Relaxed crystal structures

MoAs2O7 (P21/c), relaxed in r2SCAN:
{"group": "P2_1/c", "cell": {"a": 7.828, "b": 4.588, "c": 17.082, "beta": 107.89}, "sites": [["Mo", "4e", 0.066, 0, 0.4033], ["As", "4e", 0.2299, 0.5416, 0.5588], ["As", "4e", 0.4028, 0.5412, 0.2866], ["O", "4e", 0.0154, 0.2163, 0.6794], ["O", "4e", 0.1003, 0.2422, 0.5256], ["O", "4e", 0.1532, 0.7465, 0.6234], ["O", "4e", 0.2154, 0.2196, 0.3794], ["O", "4e", 0.2468, 0.744, 0.4789], ["O", "4e", 0.4459, 0.1736, 0.267], ["O", "4e", 0.4389, 0.0796, 0.1083]]}

Te2SeO7 (Pmn21), relaxed in r2SCAN:
{"group": "Pmn2_1", "cell": {"a": 8.65, "b": 7.456, "c": 4.858}, "sites": [["Te", "4b", 0.2047, 0.1695, 0], ["Se", "2a", 0, 0.4537, 0.4309], ["O", "2a", 0, 0.0993, 0.1211], ["O", "2a", 0, 0.3013, 0.6781], ["O", "2a", 0, 0.6583, 0.5454], ["O", "4b", 0.1573, 0.4224, 0.2392], ["O", "4b", 0.215, 0.9215, 0.8349]]}

Th(SeO3)(SeO4) (P21/c), relaxed in r2SCAN:
{"group": "P2_1/c", "cell": {"a": 7.087, "b": 9.556, "c": 9.084, "beta": 103.36}, "sites": [["Th", "4e", 0.2083, 0.0399, 0.3655], ["Se", "4e", 0.1213, 0.6815, 0.5183], ["Se", "4e", 0.3283, 0.0949, 0.7483], ["O", "4e", 0.0449, 0.585, 0.3679], ["O", "4e", 0.0568, 0.2349, 0.9072], ["O", "4e", 0.1058, 0.0598, 0.6262], ["O", "4e", 0.252, 0.691, 0.9748], ["O", "4e", 0.269, 0.5885, 0.6483], ["O", "4e", 0.3367, 0.2286, 0.2554], ["O", "4e", 0.4495, 0.061, 0.6082]]}

ThTa2O7 (Imma), relaxed in r2SCAN:
{"group": "Imma", "cell": {"a": 7.467, "b": 10.27, "c": 7.19}, "sites": [["Th", "4d", 0.25, 0.25, 0.75], ["Ta", "4c", 0.25, 0.25, 0.25], ["Ta", "4b", 0, 0, 0.5], ["O", "4e", 0, 0.25, 0.1657], ["O", "8h", 0, 0.3936, 0.7393], ["O", "16j", 0.1951, 0.3778, 0.4447]]}
